Relaxed point defects in AgVO3 (Cm)

Each is one defect in a periodic cell, named by the atoms that it adds and removes. Nearby atoms may have rearranged, and its site needn't be the most stable one. Unless it was free, the lattice is the bulk crystal's, which may come from another functional.

Ga in place of one V atom (Ag16GaO48V15, charge -2), loosely relaxed in r2SCAN:
80
Lattice="-9.0528 -5.3292 0.0014 -7.0296 1.7764 -7.7507 2.0232 -7.1055 -7.7521" pbc="T T T"
Ag -5.031 -5.339 -15.474
V -11.031 -8.889 -14.787
O -6.318 -5.352 -13.369
V -7.976 -5.306 -13.132
Ag -13.943 -8.856 -12.655
O -10.464 -8.883 -12.702
O -8.31 -7.114 -12.654
Ag -4.841 -7.107 -12.644
V -10.805 -10.65 -12.164
V -10.764 -7.104 -12.161
O -12.408 -7.106 -11.885
O -3.418 -5.281 -11.938
O -8.027 -8.882 -11.015
O -8.025 -5.345 -11.023
O -10.131 -10.656 -10.631
V -7.747 -10.664 -10.552
O -10.073 -7.095 -10.629
O -6.05 -7.119 -10.613
O -10.133 -3.577 -10.625
O -6.091 -3.584 -10.565
V -7.762 -7.095 -10.535
V -7.79 -3.548 -10.53
Ag -13.808 -7.085 -9.892
Ag -4.722 -8.889 -9.822
Ag -4.732 -5.352 -9.849
O -8.035 -10.697 -8.881
O -8.033 -7.037 -8.866
O -8.09 -3.576 -8.846
O -3.773 -3.533 -8.781
O -3.656 -7.12 -8.717
O -12.741 -5.327 -8.689
Ag -10.45 -7.17 -8.429
Ag -1.405 -5.247 -8.432
Ag -10.527 -3.581 -8.438
Ag -7.145 -8.879 -7.718
Ag -6.975 -5.29 -7.69
Ag -6.993 -1.812 -7.731
V -3.884 -3.551 -7.09
O -5.689 -10.686 -6.998
O -5.688 -7.108 -7.011
V -3.995 -7.104 -7.047
O -1.594 -7.115 -6.956
V -13.06 -5.336 -7.023
O -1.84 -3.544 -7.04
O -5.717 0.014 -6.96
O -10.681 -5.325 -6.933
O -5.628 -3.548 -6.917
O -10.642 -1.793 -6.947
O -3.714 -8.893 -6.573
O -3.721 -5.351 -6.579
O -12.76 -3.553 -6.558
O -3.739 -1.75 -6.556
O -8.14 -8.87 -5.659
O -8.358 -5.319 -5.622
O -8.329 -1.783 -5.622
Ga -0.886 -3.551 -5.457
V -10.01 -5.36 -5.367
V -9.984 -1.782 -5.378
O -3.431 -7.116 -4.965
O -10.383 -7.093 -4.852
Ag -6.903 -7.119 -4.904
O -1.317 -5.344 -4.864
O -10.34 -3.552 -4.879
Ag -6.827 -3.564 -4.909
O -3.514 -3.557 -4.898
O -3.469 0.012 -4.935
V -3.752 -5.335 -4.421
V -3.751 -1.788 -4.402
O -5.423 -5.401 -4.195
O -5.416 -1.757 -4.153
O -10.052 -5.32 -3.256
O -0.971 -3.553 -3.203
O -8.062 -3.548 -2.879
O -3.092 -1.763 -2.86
O -8.106 -7.076 -2.786
V -0.758 -1.789 -2.767
Ag -6.723 -5.327 -2.098
O -1.064 -1.783 -1.087
O -5.684 -3.565 -0.955
Ag -3.505 -1.782 -0.68

Ga in place of one V atom (Ag16GaO48V15, atomic moments summing to 1.9 μB), loosely relaxed in r2SCAN:
80
Lattice="-9.0528 -5.3292 0.0014 -7.0296 1.7764 -7.7507 2.0232 -7.1055 -7.7521" pbc="T T T"
V -10.97 -8.887 -14.708
O -12.665 -8.899 -14.594
O -6.31 -5.303 -13.435
V -7.961 -5.325 -13.174
O -8.283 -7.086 -12.684
Ag -13.895 -8.888 -12.624
O -10.434 -8.882 -12.643
Ag -4.827 -7.069 -12.624
V -10.728 -10.665 -12.124
V -10.779 -7.101 -12.14
O -12.431 -7.12 -11.871
O -3.312 -5.328 -11.812
O -7.932 -8.835 -11.071
O -8.04 -5.312 -11.077
O -6.074 -3.537 -10.651
O -9.95 -10.675 -10.608
O -10.072 -7.08 -10.62
V -7.736 -7.095 -10.566
O -6.021 -7.013 -10.635
O -10.156 -3.536 -10.645
V -7.775 -3.548 -10.578
Ga -7.83 -10.673 -10.517
Ag -4.866 -8.923 -9.769
Ag -13.769 -7.096 -9.803
Ag -4.719 -5.326 -9.805
O -8.025 -7.088 -8.892
O -8.069 -3.538 -8.909
O -3.754 -7.26 -8.705
O -12.802 -5.18 -8.686
O -3.798 -3.55 -8.695
O -8.018 -10.678 -8.64
Ag -10.483 -7.078 -8.441
Ag -1.237 -5.302 -8.403
Ag -10.543 -3.522 -8.445
Ag -6.978 -8.933 -7.798
Ag -7.043 -5.335 -7.769
Ag -7.04 -1.752 -7.762
V -4.045 -7.14 -7.034
O -1.63 -7.095 -6.985
V -13.077 -5.301 -7.009
O -10.707 -5.344 -6.962
V -4.089 -3.558 -7.022
O -1.676 -3.552 -6.992
O -5.755 -7.216 -6.946
O -5.799 -3.551 -6.902
O -10.641 -1.762 -6.927
O -5.741 0.115 -6.924
O -3.806 -5.354 -6.625
O -3.805 -1.754 -6.606
O -3.685 -8.884 -6.514
O -12.722 -3.559 -6.465
O -8.365 -8.889 -5.709
O -8.326 -5.377 -5.71
O -8.273 -1.759 -5.663
V -9.972 -5.338 -5.408
V -0.958 -3.554 -5.434
V -9.924 -1.779 -5.374
O -10.363 -7.127 -4.954
O -3.48 -7.095 -4.952
O -10.269 -3.559 -4.958
O -3.522 -3.557 -4.984
Ag -6.886 -7.137 -4.895
O -1.322 -5.327 -4.946
Ag -6.922 -3.571 -4.852
O -3.449 -0.015 -4.923
V -3.81 -5.334 -4.415
V -3.793 -1.781 -4.403
O -5.47 -5.352 -4.16
O -5.447 -1.752 -4.131
O -9.978 -5.391 -3.347
O -1.024 -3.557 -3.343
O -8.055 -7.187 -2.882
O -3.092 -1.801 -2.889
O -7.901 -3.563 -2.828
V -0.719 -1.789 -2.825
Ag -6.887 -5.311 -2.025
O -1.015 -1.788 -1.153
O -5.673 -3.595 -0.875
Ag -3.483 -1.789 -0.7
Ag -8.989 -5.297 -0.045

Ga in place of one V atom (Ag16GaO48V15, charge -1, atomic moments summing to 0.9 μB), loosely relaxed in r2SCAN:
80
Lattice="-9.0528 -5.3292 0.0014 -7.0296 1.7764 -7.7507 2.0232 -7.1055 -7.7521" pbc="T T T"
V -10.954 -8.885 -14.715
O -12.649 -8.905 -14.601
O -6.33 -5.311 -13.412
V -7.981 -5.329 -13.162
O -10.438 -8.883 -12.653
O -8.307 -7.089 -12.674
Ag -13.904 -8.886 -12.644
Ag -4.827 -7.068 -12.615
V -10.777 -7.098 -12.151
V -10.724 -10.665 -12.135
O -12.432 -7.111 -11.897
O -3.312 -5.336 -11.832
O -7.943 -8.84 -11.071
O -8.062 -5.308 -11.074
O -6.084 -3.542 -10.668
O -9.955 -10.668 -10.623
O -10.089 -7.089 -10.624
V -7.748 -7.098 -10.558
O -6.044 -6.991 -10.627
O -10.142 -3.538 -10.64
V -7.787 -3.548 -10.573
Ga -7.797 -10.678 -10.496
Ag -4.813 -8.935 -9.786
Ag -13.772 -7.098 -9.822
Ag -4.72 -5.316 -9.817
O -8.041 -7.072 -8.887
O -8.055 -3.538 -8.9
O -3.738 -7.201 -8.716
O -12.792 -5.216 -8.699
O -3.789 -3.542 -8.706
O -8.045 -10.701 -8.644
Ag -10.474 -7.113 -8.435
Ag -1.236 -5.34 -8.404
Ag -10.553 -3.51 -8.445
Ag -6.967 -8.939 -7.775
Ag -7.028 -5.329 -7.759
Ag -7.018 -1.755 -7.755
O -5.735 -7.174 -6.96
V -4.026 -7.134 -7.048
O -1.637 -7.106 -6.982
V -13.061 -5.302 -7.023
O -10.692 -5.346 -6.974
V -4.057 -3.558 -7.028
O -1.689 -3.561 -6.994
O -5.768 -3.549 -6.893
O -10.64 -1.756 -6.917
O -5.723 0.089 -6.932
O -3.775 -5.344 -6.612
O -3.772 -1.759 -6.604
O -3.682 -8.875 -6.527
O -12.709 -3.566 -6.486
O -8.386 -8.888 -5.691
O -8.332 -5.394 -5.707
O -8.275 -1.735 -5.661
V -9.976 -5.337 -5.41
V -0.978 -3.557 -5.427
V -9.922 -1.779 -5.361
O -10.386 -7.129 -4.958
O -10.265 -3.56 -4.974
O -3.497 -3.556 -4.977
Ag -6.886 -7.125 -4.898
O -3.455 -7.098 -4.948
O -1.342 -5.33 -4.95
Ag -6.907 -3.553 -4.862
O -3.42 -0.006 -4.932
V -3.786 -5.335 -4.42
V -3.764 -1.775 -4.417
O -5.441 -5.357 -4.177
O -5.416 -1.737 -4.169
O -9.995 -5.394 -3.348
O -1.041 -3.567 -3.345
O -8.077 -7.206 -2.888
O -7.917 -3.586 -2.886
O -3.084 -1.793 -2.89
V -0.733 -1.786 -2.821
Ag -6.861 -5.294 -2.013
O -1.022 -1.805 -1.149
O -5.632 -3.592 -0.872
Ag -3.491 -1.805 -0.705
Ag -8.975 -5.297 -0.029

Ga in place of one V atom (Ag16GaO48V15, charge +2, atomic moments summing to 1.9 μB), loosely relaxed in r2SCAN:
80
Lattice="-9.0528 -5.3292 0.0014 -7.0296 1.7764 -7.7507 2.0232 -7.1055 -7.7521" pbc="T T T"
V -11.149 -8.905 -14.709
O -6.352 -5.39 -13.528
V -7.99 -5.331 -13.196
Ag -4.92 -7.147 -12.698
O -10.534 -8.927 -12.649
Ag -13.958 -8.849 -12.64
O -8.325 -7.126 -12.642
V -10.958 -10.679 -12.164
V -10.78 -7.138 -12.07
O -3.567 -5.234 -11.943
O -12.405 -7.142 -11.717
O -7.965 -5.323 -11.064
O -8.034 -8.872 -11.009
O -6.023 -7.124 -10.662
O -10.254 -10.685 -10.599
O -10.025 -7.164 -10.567
V -7.739 -7.088 -10.557
V -7.679 -3.552 -10.601
O -5.933 -3.564 -10.648
O -10.123 -3.487 -10.641
V -7.908 -10.636 -10.516
Ag -4.812 -8.931 -9.818
Ag -4.788 -5.404 -9.772
Ag -13.749 -7.134 -9.737
O -7.979 -7.028 -8.874
O -7.988 -3.571 -8.933
O -8.422 -10.454 -8.813
Ag -1.386 -4.525 -8.774
O -3.364 -3.957 -8.763
O -3.812 -7.202 -8.644
O -12.777 -5.347 -8.65
Ag -10.4 -6.683 -8.455
Ag -10.48 -3.558 -8.47
Ag -7.05 -8.827 -7.784
Ag 1.943 -7.085 -7.806
Ag -7.021 -1.839 -7.756
Ag -6.941 -5.287 -7.714
O -5.443 -3.569 -7.267
O -1.602 -3.439 -7.092
V -4.001 -7.151 -6.974
V -13.124 -5.378 -6.985
V -3.776 -3.617 -7.007
O -5.849 -10.691 -6.894
O -1.739 -7.197 -6.948
O -10.717 -5.199 -6.85
O -10.719 -1.82 -6.935
O -5.767 -0.101 -6.939
O -5.733 -7.071 -6.807
O -3.668 -1.798 -6.56
O -3.822 -8.928 -6.474
O -3.668 -5.388 -6.495
O -12.897 -3.576 -6.482
O -8.369 -1.846 -5.651
O -7.959 -8.867 -5.616
O -8.309 -5.195 -5.626
Ga -0.784 -3.552 -5.396
V -10.022 -1.787 -5.388
V -9.956 -5.309 -5.333
O -3.489 -3.594 -5.005
O -10.26 -7.074 -4.893
Ag -6.856 -7.132 -4.857
O -3.451 -7.143 -4.852
O -1.219 -5.346 -4.917
Ag -6.875 -3.565 -4.916
O -3.642 -0.018 -4.88
O -10.379 -3.545 -4.781
V -3.794 -5.373 -4.401
V -3.828 -1.833 -4.403
O -5.483 -5.409 -4.184
O -5.488 -1.924 -4.152
O -0.857 -3.554 -3.285
O -10.121 -5.32 -3.247
O -8.015 -7.017 -2.931
O -3.111 -1.877 -2.898
V -0.686 -1.771 -2.835
O -8.26 -3.582 -2.589
Ag -6.778 -5.309 -2.019
O -0.976 -1.771 -1.164
O -5.825 -3.57 -0.863
Ag -3.474 -1.781 -0.714

Ga in place of one V atom (Ag16GaO48V15, charge +1, atomic moments summing to 0.9 μB), loosely relaxed in r2SCAN:
80
Lattice="-9.0528 -5.3292 0.0014 -7.0296 1.7764 -7.7507 2.0232 -7.1055 -7.7521" pbc="T T T"
V -11.082 -8.837 -14.78
O -6.197 -5.302 -13.37
V -7.933 -8.83 -13.161
V -7.861 -5.309 -13.176
O -10.408 -8.807 -12.768
O -8.229 -7.085 -12.7
Ag -4.771 -7.11 -12.554
Ga -10.361 -10.648 -12.487
Ag -13.786 -8.883 -12.549
V -10.761 -7.086 -12.174
O -12.404 -7.081 -11.868
O -3.391 -5.32 -11.639
O -8.041 -8.909 -11.051
O -7.97 -5.334 -11.045
O -2.229 -5.307 -10.808
O -10.016 -7.088 -10.666
V -7.674 -10.663 -10.568
O -6.054 -7.153 -10.644
O -10.016 -3.563 -10.647
O -6.033 -3.543 -10.629
V -7.768 -7.104 -10.544
V -7.75 -3.549 -10.542
Ag -4.664 -8.844 -9.807
Ag -13.805 -7.104 -9.836
Ag -4.96 -5.331 -9.639
O -8.229 -10.663 -8.971
O -8.031 -7.112 -8.874
O -8.017 -3.548 -8.872
O -8.015 -0.003 -8.865
O -3.725 -7.056 -8.656
O -12.814 -5.384 -8.679
O -3.723 -3.554 -8.665
Ag -1.546 -5.344 -8.551
Ag -10.555 -7.13 -8.49
Ag -10.517 -3.558 -8.482
Ag -7.084 -8.901 -7.761
Ag 1.994 -7.088 -7.767
Ag -7.119 -5.329 -7.679
Ag -7.045 -1.778 -7.711
V -4.058 -7.081 -6.994
O -1.48 -7.096 -6.99
V -13.098 -5.375 -7.008
O -10.644 -5.326 -6.992
V -4.039 -3.568 -7.005
O -1.521 -3.577 -6.993
O -10.583 -1.791 -6.984
O -5.757 -10.643 -6.935
O -5.751 -7.085 -6.903
O -5.735 -3.567 -6.912
O -5.741 -0.011 -6.851
O -3.728 -8.852 -6.59
O -12.788 -3.548 -6.63
O -3.722 -1.801 -6.56
O -3.705 -5.325 -6.531
O -8.259 -8.931 -5.641
O -8.356 -5.257 -5.609
O -8.299 -1.822 -5.587
V -10.008 -5.384 -5.415
V -0.865 -3.586 -5.429
O -3.409 -7.1 -4.97
O -3.397 -3.559 -4.952
O -3.36 -0.061 -4.991
O -10.265 -7.133 -4.95
Ag -6.873 -7.08 -4.862
O -1.23 -5.338 -4.926
O -10.447 -3.548 -4.857
Ag -6.828 -3.566 -4.823
V -3.718 -5.329 -4.409
V -3.72 -1.791 -4.41
O -5.364 -5.329 -4.118
O -5.366 -1.799 -4.111
O -10.068 -5.308 -3.299
O -0.955 -3.552 -3.294
O -8.081 -7.063 -2.885
O -2.988 -1.785 -2.896
V -0.732 -1.781 -2.786
O -8.013 -3.557 -2.748
Ag -6.666 -5.351 -2.058
O -5.724 -3.52 -0.931
Ag -3.5 -1.773 -0.718
